Relaxed structures: GaAs0.6875Sb0.3125/AlAs0.375Sb0.625 on AlAs0.75Sb0.25(001)

Each layer is strained to the substrate's lattice, and an alloy is one quasirandom cell.

Bulk AlAs0.375Sb0.625, strained in its (001) plane (AlAs0.375Sb0.625), relaxed in r2SCAN+rVV10:
{"group": "Pm", "cell": {"a": 8.188, "b": 8.188, "c": 12.3, "beta": 90.0}, "sites": [["Al", "1a", 0.2521, 0, 0.3117], ["Al", "1a", 0.2639, 0, 0.8186], ["Al", "1a", 0.7344, 0, 0.8215], ["Al", "1a", 0.7501, 0, 0.3263], ["Al", "1b", 0.2498, 0.5, 0.8082], ["Al", "1b", 0.2626, 0.5, 0.3036], ["Al", "1b", 0.7348, 0.5, 0.318], ["Al", "1b", 0.7501, 0.5, 0.8116], ["Al", "2c", 0.0016, 0.2347, 0.5548], ["Al", "2c", 0.0142, 0.2495, 0.0747], ["Al", "2c", 0.4879, 0.2366, 0.0651], ["Al", "2c", 0.4974, 0.2496, 0.5459], ["As", "1a", 0.0059, 0, 0.4315], ["As", "1a", 0.4955, 0, 0.4326], ["As", "1a", 0.4956, 0, 0.9431], ["As", "1b", 0.4928, 0.5, 0.4329], ["As", "2c", 0.256, 0.2459, 0.1928], ["Sb", "1a", 0.0026, 0, 0.9419], ["Sb", "1b", 0.0037, 0.5, 0.9425], ["Sb", "1b", 0.0042, 0.5, 0.4333], ["Sb", "1b", 0.4966, 0.5, 0.9421], ["Sb", "2c", 0.2542, 0.2447, 0.6829], ["Sb", "2c", 0.7451, 0.245, 0.6827], ["Sb", "2c", 0.7464, 0.2457, 0.1915]]}

A superlattice of the two layers (24 Al, 29 As, 24 Ga and 19 Sb atoms), relaxed in r2SCAN:
96
Lattice="8.1883 0 0 0 8.1883 0 0 0 35.8396" pbc="T T T"
Ga 3.983 0.004 0.616
Ga 0.118 0.078 0.673
Ga 4.059 4.086 0.72
Ga 0.031 4.03 0.778
As 2.067 0.012 2.144
Sb 6.129 0.007 2.12
As 6.125 4.079 2.147
As 2.062 4.082 2.191
Ga 2.066 2.028 3.575
Ga 6.12 2.123 3.645
Ga 6.134 6.057 3.632
Ga 2.056 6.159 3.562
As 0.024 2.044 4.985
As 4.067 2.046 5.025
As 0.025 6.143 4.989
As 4.07 6.142 5.032
Ga 0.005 0.002 6.419
Ga 0.092 4.093 6.361
Ga 3.995 4.078 6.409
Ga 4.091 0.018 6.461
As 2.028 0.015 7.866
As 6.164 0.028 7.865
As 2.022 4.073 7.858
Sb 6.159 4.082 7.882
Ga 2.042 6.125 9.227
Ga 1.973 2.058 9.318
Ga 6.143 6.252 9.326
Ga 6.243 1.954 9.418
As 0.042 2.047 10.881
Sb 4.078 2.04 10.891
Sb 0.029 6.146 10.872
Sb 4.064 6.141 10.883
Ga 0.109 0.089 12.368
Ga 8.184 4.013 12.416
Ga 4.112 4.088 12.513
Ga 3.977 8.186 12.474
As 2.014 0.015 13.907
Sb 6.165 0.01 13.903
As 2.028 4.077 13.854
As 6.17 4.072 13.92
Ga 2.033 2.064 15.292
Ga 2.023 6.123 15.272
Ga 6.155 2.125 15.433
Ga 6.17 6.053 15.41
As 4.036 2.068 16.74
As 4.04 6.118 16.734
As 0.059 2.068 16.791
As 0.062 6.116 16.786
Al 3.992 0.011 18.117
Al 0.132 4.094 18.208
Al 3.971 4.082 18.156
Al 0.113 8.184 18.167
As 2.072 0.012 19.672
Sb 6.126 0.013 19.656
As 2.073 4.08 19.718
Sb 6.126 4.079 19.667
Al 2.123 6.149 21.088
Al 2.062 2.037 21.151
Al 6.136 2.044 21.313
Al 6.036 6.143 21.256
As 0.04 2.043 22.639
As 4.058 2.042 22.651
Sb 0.029 6.144 22.711
As 4.037 6.144 22.661
Al 4.073 0.003 24.071
Al 4.072 4.089 24.067
Al 0.011 0.137 24.192
Al 0.012 3.956 24.187
Sb 2.083 0.046 25.775
Sb 6.098 0.044 25.769
Sb 2.083 4.047 25.775
Sb 6.098 4.049 25.77
Al 2.045 6.142 27.332
Al 6.145 6.143 27.365
Al 2.16 2.046 27.463
Al 6.009 2.044 27.492
Sb 0.015 2.042 28.99
As 4.06 2.041 29.002
Sb 0.027 6.147 28.998
Sb 4.072 6.146 28.987
Al 3.999 0.111 30.528
Al 4.009 3.983 30.507
Al 0.114 0.006 30.648
Al 0.104 4.089 30.629
As 2.098 0.04 32.111
Sb 6.11 0.043 32.113
As 2.099 4.054 32.063
Sb 6.109 4.054 32.102
Al 2.164 6.116 33.448
Al 2.062 2.075 33.577
Al 5.99 6.139 33.669
Al 6.145 2.053 33.797
Sb 0.046 6.12 35.03
As 0.068 2.079 35.093
As 4.039 2.071 35.089
As 4.009 6.116 35.089
